Relaxed structures from a DFT study of the gas-phase reaction Ru(C2H5)Cp(CO)2 + SiH(NH2)3 → RuHCp(CO)2 + Si(NH2)3(CH2CH3); second reactant: a molecular model of a hydride on nitride, surface modeled: silicon nitride

They can include metastable forms and fragments. Learned potentials proposed many of the starting structures.

A free molecule (2 C, 11 H, 3 N and 1 Si atoms, singlet), relaxed in ωB97X-D3(BJ):
17
pbc="F F F"
C 0.35 -0.27 -2.114
H 0.761 0.751 -2.184
H -0.729 -0.196 -2.318
H 0.806 -0.865 -2.922
C 0.616 -0.873 -0.729
H 0.217 -1.903 -0.679
H 1.702 -0.965 -0.554
Si -0.114 0.127 0.676
N 0.535 -0.564 2.117
H 0.728 -1.552 2.163
H 0.275 -0.201 3.022
N 0.29 1.793 0.793
H -0.106 2.463 0.154
H 1.197 2.074 1.129
N -1.817 0.151 0.398
H -2.421 0.697 0.993
H -2.29 -0.67 0.053
